Relaxed structures: P42/nmc ZrO2(100) on Pcca BiGaO3(001)

3 cells of ZrO2(100) on 2 of BiGaO3(001), with [001] along [010]; the film is strained by +0.4% and −1.1% in the plane and +0.2% along its normal. The learned potential PET-MAD placed the film on the substrate, for up to three pairs of terminations. DFT then relaxed up to 6 Å on each side of the interface, with the rest of the substrate held and the rest of the film rigid, and the same atoms of each slab alone.

The interface (16 Bi, 16 Ga, 114 O and 33 Zr atoms), relaxed in r2SCAN+rVV10:
179
Lattice="5.1431 0 0 0 10.8267 0 0 0 53.76" pbc="T T F"
O 3.397 3.028 7.232
O 3.397 8.441 7.232
Bi 4.869 4.145 8.242
Bi 4.869 9.559 8.242
Ga 2.709 2.04 8.573
Ga 2.709 7.453 8.573
O 0.915 2.176 8.89
O 0.915 7.589 8.89
O 3.631 0.543 9.162
O 3.631 5.956 9.162
O 3.619 3.261 9.858
O 3.619 8.675 9.858
O 0.881 4.848 10.353
O 0.881 10.261 10.353
Bi 5.062 1.34 10.66
Bi 5.062 6.754 10.66
Ga 2.452 4.161 11.003
Ga 2.452 9.574 11.003
O 1.88 2.678 12.016
O 1.88 8.091 12.016
O 3.313 5.403 12.076
O 3.313 10.816 12.076
Ga 2.572 1.353 13.129
Ga 2.572 6.767 13.129
Bi 0 4.06 13.394
Bi 0 9.473 13.394
O 1.187 0.512 14.015
O 3.956 2.194 14.015
O 1.187 5.926 14.015
O 3.956 7.608 14.015
O 1.187 3.219 15.023
O 3.956 4.901 15.023
O 1.187 8.632 15.023
O 3.956 10.315 15.023
Bi 0 1.353 15.644
Bi 0 6.767 15.644
Ga 2.572 4.06 15.909
Ga 2.572 9.473 15.909
O 1.854 0 16.988
O 3.289 2.707 16.988
O 1.854 5.413 16.988
O 3.289 8.12 16.988
Ga 2.572 1.353 18.068
Ga 2.572 6.767 18.068
Bi 0 4.06 18.333
Bi 0 9.473 18.333
O 3.956 0.512 18.954
O 1.187 2.194 18.954
O 3.956 5.926 18.954
O 1.187 7.608 18.954
O 3.956 3.219 19.962
O 1.187 4.901 19.962
O 3.956 8.632 19.962
O 1.187 10.315 19.962
Bi 0 1.353 20.583
Bi 0 6.767 20.583
Ga 2.572 4.06 20.848
Ga 2.572 9.473 20.848
O 1.817 8.048 21.801
O 1.809 2.674 21.869
O 3.278 5.311 22.048
O 3.224 10.758 22.019
Ga 2.653 1.47 22.974
Ga 2.627 6.857 22.965
Bi 0.007 9.59 23.174
Bi 5.099 4.053 23.446
O 4.211 7.642 23.509
O 4.129 2.186 23.747
O 1.524 0.587 24.136
O 1.418 5.961 24.084
O 1.47 8.615 24.548
O 4.224 10.094 25.038
O 4.124 5.048 25.063
Ga 2.426 10.072 25.124
O 1.382 3.378 25.291
Ga 2.353 4.941 25.468
Bi 0.135 7.168 25.583
Bi 0.257 1.456 26.074
O 2.001 6.408 26.523
O 1.716 10.72 26.664
O 0.627 1.888 28.164
O 3.449 4.823 28.346
O 3.504 8.437 28.302
O 0.996 8.404 28.401
O 3.228 1.252 28.524
O 0.965 4.861 28.536
Zr 2.36 10.104 28.55
Zr 2.295 6.618 28.59
Zr 2.248 3.141 28.716
Zr 4.871 8.455 30.006
Zr 4.708 1.296 30.113
Zr 4.83 4.892 30.079
O 1.078 10.442 30.073
O 3.696 6.682 30.207
O 3.7 10.212 30.226
O 1.06 3.003 30.332
O 3.653 3.13 30.287
O 1.093 6.692 30.268
O 0.501 1.208 32.028
O 3.103 1.271 31.974
O 0.53 4.874 32.024
O 0.503 8.582 31.965
Zr 2.065 10.299 32.045
Zr 2.112 3.1 32.11
O 3.094 4.899 32.105
Zr 2.105 6.692 32.093
O 3.051 8.491 32.121
Zr 4.629 1.277 33.822
O 1.028 3.084 33.821
O 3.6 3.082 33.822
Zr 4.629 4.886 33.822
O 1.028 6.693 33.821
O 3.6 6.691 33.822
Zr 4.629 8.495 33.822
O 1.028 10.302 33.821
O 3.6 10.3 33.822
O 0.518 1.27 35.624
O 3.089 1.273 35.623
Zr 2.059 3.078 35.623
O 0.518 4.879 35.624
O 3.089 4.881 35.623
Zr 2.059 6.687 35.623
O 0.518 8.488 35.624
O 3.089 8.49 35.623
Zr 2.059 10.296 35.623
Zr 4.629 1.277 37.425
O 1.028 3.084 37.425
O 3.6 3.082 37.426
Zr 4.629 4.886 37.425
O 1.028 6.693 37.425
O 3.6 6.691 37.426
Zr 4.629 8.495 37.425
O 1.028 10.302 37.425
O 3.6 10.3 37.426
O 0.518 1.27 39.227
O 3.089 1.273 39.226
Zr 2.059 3.078 39.227
O 0.518 4.879 39.227
O 3.089 4.881 39.226
Zr 2.059 6.687 39.227
O 0.518 8.488 39.227
O 3.089 8.49 39.226
Zr 2.059 10.296 39.227
Zr 4.629 1.277 41.029
O 1.028 3.084 41.028
O 3.6 3.082 41.029
Zr 4.629 4.886 41.029
O 1.028 6.693 41.028
O 3.6 6.691 41.029
Zr 4.629 8.495 41.029
O 1.028 10.302 41.028
O 3.6 10.3 41.029
O 3.062 1.277 42.723
Zr 2.113 3.082 42.722
O 3.062 4.886 42.723
Zr 2.113 6.691 42.722
O 3.062 8.495 42.723
Zr 2.113 10.3 42.722
O 0.502 1.28 42.867
O 0.502 4.888 42.867
O 0.502 8.497 42.867
O 1.226 3.083 44.643
O 1.226 6.692 44.643
O 1.226 10.3 44.643
O 3.829 3.082 44.669
O 3.829 6.691 44.669
O 3.829 10.3 44.669
Zr 5.014 1.277 44.912
Zr 5.014 4.886 44.912
Zr 5.014 8.495 44.912
Zr 2.488 3.082 46.204
Zr 2.488 6.691 46.204
Zr 2.488 10.3 46.204
O 1.173 1.279 46.477
O 3.611 1.277 46.53
O 1.173 4.888 46.477
O 3.611 4.886 46.53
O 1.173 8.497 46.477
O 3.611 8.495 46.53

The strained slab of P42/nmc ZrO2(100) alone (66 O and 33 Zr atoms), relaxed in r2SCAN+rVV10:
99
Lattice="5.1431 0 0 0 10.8267 0 0 0 32" pbc="T T F"
O 3.608 1.28 6.91
O 3.608 4.889 6.91
O 3.608 8.498 6.91
O 1.164 1.28 6.96
O 1.163 4.889 6.96
O 1.164 8.498 6.96
Zr 2.471 3.085 7.224
Zr 2.471 6.693 7.224
Zr 2.471 10.302 7.224
Zr 4.996 1.28 8.521
Zr 4.996 4.889 8.521
Zr 4.996 8.498 8.521
O 1.196 3.085 8.777
O 3.799 3.084 8.77
O 1.196 6.694 8.777
O 3.799 6.693 8.77
O 1.196 10.303 8.777
O 3.799 10.302 8.77
O 0.506 1.281 10.557
O 0.506 4.89 10.557
O 0.506 8.499 10.557
O 3.066 1.279 10.694
Zr 2.111 3.083 10.692
O 3.066 4.888 10.694
Zr 2.111 6.692 10.692
O 3.066 8.497 10.694
Zr 2.111 10.301 10.692
Zr 4.625 1.279 12.394
O 1.024 3.086 12.393
O 3.596 3.084 12.395
Zr 4.625 4.888 12.394
O 1.024 6.695 12.393
O 3.596 6.693 12.395
Zr 4.625 8.497 12.394
O 1.024 10.304 12.393
O 3.596 10.302 12.395
O 0.514 1.272 14.196
O 3.085 1.274 14.195
Zr 2.055 3.08 14.196
O 0.514 4.881 14.196
O 3.085 4.883 14.195
Zr 2.055 6.689 14.196
O 0.514 8.49 14.196
O 3.085 8.492 14.195
Zr 2.055 10.297 14.196
Zr 4.625 1.279 15.998
O 1.024 3.086 15.997
O 3.596 3.084 15.998
Zr 4.625 4.888 15.998
O 1.024 6.695 15.997
O 3.596 6.693 15.998
Zr 4.625 8.497 15.998
O 1.024 10.304 15.997
O 3.596 10.302 15.998
O 0.514 1.272 17.799
O 3.085 1.274 17.799
Zr 2.055 3.08 17.799
O 0.514 4.881 17.799
O 3.085 4.883 17.799
Zr 2.055 6.689 17.799
O 0.514 8.49 17.799
O 3.085 8.492 17.799
Zr 2.055 10.297 17.799
Zr 4.625 1.279 19.601
O 1.024 3.086 19.601
O 3.596 3.084 19.602
Zr 4.625 4.888 19.601
O 1.024 6.695 19.601
O 3.596 6.693 19.602
Zr 4.625 8.497 19.601
O 1.024 10.304 19.601
O 3.596 10.302 19.602
O 3.058 1.279 21.295
Zr 2.109 3.084 21.294
O 3.058 4.888 21.295
Zr 2.109 6.692 21.294
O 3.058 8.497 21.295
Zr 2.109 10.301 21.294
O 0.498 1.282 21.439
O 0.498 4.89 21.439
O 0.498 8.499 21.439
O 1.222 3.085 23.215
O 3.825 3.084 23.242
O 1.222 6.693 23.215
O 3.825 6.692 23.242
O 1.222 10.302 23.215
O 3.825 10.301 23.242
Zr 5.01 1.279 23.484
Zr 5.01 4.888 23.484
Zr 5.01 8.497 23.484
Zr 2.484 3.084 24.776
Zr 2.484 6.693 24.776
Zr 2.484 10.302 24.776
O 1.169 1.281 25.049
O 1.169 4.89 25.049
O 1.169 8.499 25.049
O 3.607 1.279 25.102
O 3.607 4.888 25.102
O 3.607 8.497 25.102
